Relaxed structures from a DFT study of ZnMe2 adsorbed on Si(100)-(2×1), with one H on each dimer atom

They can include metastable forms and reference structures, such as a clean host or a free molecule. Learned potentials proposed many of the starting structures, and made any amorphous part.

A slab (C2H30Si56Zn), relaxed in r2SCAN+rVV10 with the first 32 atoms held:
89
Lattice="10.8715 0 0 0 10.8715 0 0 0 31" pbc="T T F"
H 0.806 0.806 5.006
H 6.239 0.804 5
H 1.912 1.912 5.006
H 7.35 1.914 5
H 3.524 3.524 5.006
H 8.957 3.522 5
H 4.63 4.63 5.006
H 10.068 4.632 5
H 0.804 6.239 5
H 6.242 6.242 5.006
H 7.348 7.348 5.006
H 1.914 7.35 5
H 3.522 8.957 5
H 8.959 8.959 5.006
H 4.632 10.068 5
H 10.066 10.066 5.006
Si 0 0 5.928
Si 5.436 0 5.928
Si 2.718 2.718 5.928
Si 8.154 2.718 5.928
Si 0 5.436 5.928
Si 5.436 5.436 5.928
Si 2.718 8.154 5.928
Si 8.154 8.154 5.928
Si 4.077 1.359 7.287
Si 9.513 1.359 7.287
Si 1.359 4.077 7.287
Si 6.795 4.077 7.287
Si 4.077 6.795 7.287
Si 9.513 6.795 7.287
Si 1.359 9.513 7.287
Si 6.795 9.513 7.287
Si 8.129 0.023 8.644
Si 5.459 2.693 8.644
Si 10.849 2.742 8.643
Si 8.177 5.415 8.644
Si 2.694 5.459 8.643
Si 0.022 8.131 8.644
Si 5.413 8.179 8.644
Si 2.744 10.848 8.644
Si 1.363 1.361 9.916
Si 4.075 4.074 9.916
Si 6.796 6.798 9.919
Si 9.509 9.511 9.918
Si 6.791 1.355 10.086
Si 9.512 4.078 10.082
Si 1.359 6.796 10.083
Si 4.08 9.515 10.087
Si 0.003 -0.001 11.225
Si 2.721 2.716 11.237
Si 5.435 5.435 11.226
Si 8.152 8.155 11.242
Si 5.435 0 11.498
Si 8.151 2.717 11.478
Si 0.001 5.436 11.483
Si 2.719 8.156 11.482
Si 9.593 1.286 12.711
Si 3.998 1.436 12.74
Si 1.435 4.002 12.723
Si 6.714 4.15 12.716
Si 4.152 6.715 12.717
Si 9.44 6.869 12.729
Si 6.871 9.435 12.746
Si 1.284 9.593 12.719
Si 2.199 0.509 13.948
Si 0.502 2.215 13.939
Si 4.928 3.233 13.948
Si 3.223 4.932 13.942
Si 7.652 5.927 13.939
Si 5.947 7.624 13.942
Si 10.377 8.656 13.945
Si 8.682 10.366 13.935
H 2.55 0.13 15.346
H 0.114 2.591 15.331
H 5.314 2.878 15.343
H 2.846 5.317 15.335
H 8.024 5.532 15.33
H 5.555 7.971 15.344
H 10.765 8.285 15.336
H 8.33 10.772 15.332
H 5.328 0.057 15.456
C 5.428 10.785 16.537
H 8.433 7.588 16.689
Zn 6.854 9.561 16.931
H 4.471 10.411 16.909
H 5.599 0.896 16.985
C 8.256 8.355 17.447
H 9.194 8.894 17.598
H 8.009 7.842 18.381

A slab (C2H30Si56Zn), relaxed in r2SCAN+rVV10 with the first 32 atoms held:
89
Lattice="10.8715 0 0 0 10.8715 0 0 0 31" pbc="T T F"
H 0.806 0.806 5.006
H 6.239 0.804 5
H 1.912 1.912 5.006
H 7.35 1.914 5
H 3.524 3.524 5.006
H 8.957 3.522 5
H 4.63 4.63 5.006
H 10.068 4.632 5
H 0.804 6.239 5
H 6.242 6.242 5.006
H 7.348 7.348 5.006
H 1.914 7.35 5
H 3.522 8.957 5
H 8.959 8.959 5.006
H 4.632 10.068 5
H 10.066 10.066 5.006
Si 0 0 5.928
Si 5.436 0 5.928
Si 2.718 2.718 5.928
Si 8.154 2.718 5.928
Si 0 5.436 5.928
Si 5.436 5.436 5.928
Si 2.718 8.154 5.928
Si 8.154 8.154 5.928
Si 4.077 1.359 7.287
Si 9.513 1.359 7.287
Si 1.359 4.077 7.287
Si 6.795 4.077 7.287
Si 4.077 6.795 7.287
Si 9.513 6.795 7.287
Si 1.359 9.513 7.287
Si 6.795 9.513 7.287
Si 8.129 0.024 8.644
Si 0.003 2.731 8.642
Si 5.461 2.692 8.646
Si 8.156 5.421 8.64
Si 2.692 5.462 8.645
Si 0.023 8.132 8.643
Si 5.42 8.158 8.645
Si 2.735 10.866 8.646
Si 4.076 4.077 9.916
Si 9.512 9.514 9.917
Si 1.393 1.387 9.969
Si 9.514 4.076 10.023
Si 6.766 6.767 9.964
Si 4.077 9.511 10.044
Si 6.794 1.355 10.089
Si 1.357 6.8 10.085
Si 0.007 0.004 11.232
Si 8.145 8.152 11.232
Si 2.765 2.766 11.312
Si 5.394 5.389 11.302
Si 8.191 2.733 11.437
Si 10.832 5.428 11.437
Si 2.732 8.178 11.459
Si 5.415 10.847 11.461
Si 9.587 1.286 12.71
Si 1.379 4.04 12.721
Si 6.764 4.112 12.718
Si 4.12 6.74 12.745
Si 9.436 6.872 12.714
Si 6.86 9.434 12.719
Si 1.289 9.592 12.72
Si 4.039 1.412 12.758
Si 2.208 0.513 13.947
Si 0.496 2.217 13.939
Si 7.652 5.932 13.932
Si 5.944 7.639 13.947
Si 10.361 8.667 13.927
Si 8.659 10.364 13.925
H 6.708 1.47 14.139
Si 5.649 2.537 14.069
Si 2.525 5.6 14.052
H 1.52 6.671 14.329
H 0.114 2.582 15.338
H 8.025 5.559 15.333
H 10.717 8.304 15.331
H 8.303 10.728 15.329
H 2.56 0.138 15.352
H 5.59 8.015 15.351
H 3.247 3.843 15.654
C 3.033 4.912 15.734
H 3.901 5.431 16.15
Zn 5.472 3.214 16.291
H 2.206 5.027 16.437
C 5.567 3.719 18.148
H 5.817 4.779 18.24
H 4.608 3.553 18.643
H 6.33 3.145 18.675

A slab (C2H30Si56Zn), relaxed in r2SCAN+rVV10 with the first 32 atoms held:
89
Lattice="10.8715 0 0 0 10.8715 0 0 0 31" pbc="T T F"
H 0.806 0.806 5.006
H 6.239 0.804 5
H 1.912 1.912 5.006
H 7.35 1.914 5
H 3.524 3.524 5.006
H 8.957 3.522 5
H 4.63 4.63 5.006
H 10.068 4.632 5
H 0.804 6.239 5
H 6.242 6.242 5.006
H 7.348 7.348 5.006
H 1.914 7.35 5
H 3.522 8.957 5
H 8.959 8.959 5.006
H 4.632 10.068 5
H 10.066 10.066 5.006
Si 0 0 5.928
Si 5.436 0 5.928
Si 2.718 2.718 5.928
Si 8.154 2.718 5.928
Si 0 5.436 5.928
Si 5.436 5.436 5.928
Si 2.718 8.154 5.928
Si 8.154 8.154 5.928
Si 4.077 1.359 7.287
Si 9.513 1.359 7.287
Si 1.359 4.077 7.287
Si 6.795 4.077 7.287
Si 4.077 6.795 7.287
Si 9.513 6.795 7.287
Si 1.359 9.513 7.287
Si 6.795 9.513 7.287
Si 5.451 2.716 8.64
Si 10.848 2.743 8.644
Si 8.18 5.411 8.646
Si 2.715 5.452 8.644
Si 0.006 8.137 8.645
Si 5.41 8.18 8.646
Si 2.74 10.85 8.642
Si 8.141 10.87 8.642
Si 1.358 1.36 9.917
Si 6.795 6.796 9.916
Si 6.796 1.358 10.024
Si 4.106 4.106 9.964
Si 1.362 6.795 10.042
Si 9.485 9.479 9.968
Si 9.516 4.078 10.09
Si 4.072 9.515 10.085
Si 2.72 2.727 11.232
Si 10.868 10.865 11.232
Si 5.483 5.479 11.303
Si 8.106 8.107 11.311
Si 5.444 0.04 11.438
Si 8.138 2.682 11.439
Si 0.026 5.457 11.459
Si 2.693 8.14 11.457
Si 9.585 1.285 12.71
Si 4.001 1.437 12.714
Si 1.438 4.012 12.718
Si 6.759 4.11 12.723
Si 4.13 6.752 12.743
Si 6.831 9.492 12.722
Si 1.28 9.584 12.72
Si 9.462 6.833 12.755
Si 2.205 0.511 13.927
Si 0.507 2.213 13.925
Si 4.938 3.221 13.934
Si 3.231 4.929 13.946
Si 10.36 8.664 13.946
Si 8.655 10.375 13.94
H 9.409 4.162 14.123
Si 8.343 5.222 14.068
Si 5.274 8.341 14.052
H 4.206 9.348 14.34
H 2.568 0.154 15.331
H 0.145 2.569 15.329
H 5.309 2.848 15.336
H 2.854 5.284 15.35
H 8.291 10.757 15.339
H 10.734 8.31 15.351
H 7.041 7.652 15.658
C 5.962 7.812 15.729
H 5.481 6.907 16.106
Zn 7.742 5.443 16.308
H 5.798 8.607 16.459
C 7.322 5.412 18.188
H 6.295 5.074 18.343
H 7.418 6.411 18.619
H 7.986 4.738 18.732

A slab (C2H30Si56Zn), relaxed in r2SCAN+rVV10 with the first 32 atoms held:
89
Lattice="10.8715 0 0 0 10.8715 0 0 0 31" pbc="T T F"
H 0.806 0.806 5.006
H 6.239 0.804 5
H 1.912 1.912 5.006
H 7.35 1.914 5
H 3.524 3.524 5.006
H 8.957 3.522 5
H 4.63 4.63 5.006
H 10.068 4.632 5
H 0.804 6.239 5
H 6.242 6.242 5.006
H 7.348 7.348 5.006
H 1.914 7.35 5
H 3.522 8.957 5
H 8.959 8.959 5.006
H 4.632 10.068 5
H 10.066 10.066 5.006
Si 0 0 5.928
Si 5.436 0 5.928
Si 2.718 2.718 5.928
Si 8.154 2.718 5.928
Si 0 5.436 5.928
Si 5.436 5.436 5.928
Si 2.718 8.154 5.928
Si 8.154 8.154 5.928
Si 4.077 1.359 7.287
Si 9.513 1.359 7.287
Si 1.359 4.077 7.287
Si 6.795 4.077 7.287
Si 4.077 6.795 7.287
Si 9.513 6.795 7.287
Si 1.359 9.513 7.287
Si 6.795 9.513 7.287
Si 8.129 0.025 8.644
Si 5.462 2.693 8.646
Si 10.87 2.733 8.644
Si 8.159 5.42 8.644
Si 2.692 5.462 8.645
Si 0.022 8.132 8.642
Si 5.422 8.155 8.643
Si 2.734 10.868 8.643
Si 4.077 4.078 9.916
Si 9.512 9.514 9.917
Si 1.389 1.388 9.965
Si 9.515 4.077 10.036
Si 6.767 6.764 9.966
Si 4.078 9.512 10.032
Si 6.797 1.359 10.089
Si 1.355 6.798 10.085
Si 0.004 0.007 11.232
Si 8.149 8.149 11.232
Si 2.765 2.762 11.305
Si 5.391 5.39 11.307
Si 2.728 8.188 11.445
Si 5.418 10.841 11.447
Si 8.183 2.738 11.452
Si 10.842 5.425 11.45
Si 9.59 1.292 12.715
Si 4.04 1.4 12.735
Si 1.401 4.037 12.735
Si 6.75 4.115 12.743
Si 4.116 6.762 12.729
Si 9.435 6.868 12.718
Si 6.865 9.438 12.713
Si 1.285 9.591 12.717
Si 2.216 0.507 13.939
Si 0.507 2.213 13.944
Si 7.646 5.942 13.941
Si 5.94 7.652 13.941
Si 10.36 8.666 13.928
Si 8.66 10.367 13.925
H 6.691 1.458 14.133
Si 5.627 2.521 14.07
Si 2.55 5.612 14.053
H 1.502 6.641 14.335
H 2.58 0.133 15.341
H 0.129 2.573 15.346
H 8.018 5.582 15.345
H 5.577 8.03 15.342
H 10.721 8.307 15.331
H 8.3 10.726 15.329
C 3.183 5.023 15.736
H 4.27 5.129 15.8
H 2.904 3.983 15.923
Zn 5.168 2.878 16.327
H 2.748 5.629 16.533
C 4.929 2.991 18.235
H 3.909 2.71 18.508
H 5.102 4.011 18.584
H 5.617 2.328 18.762
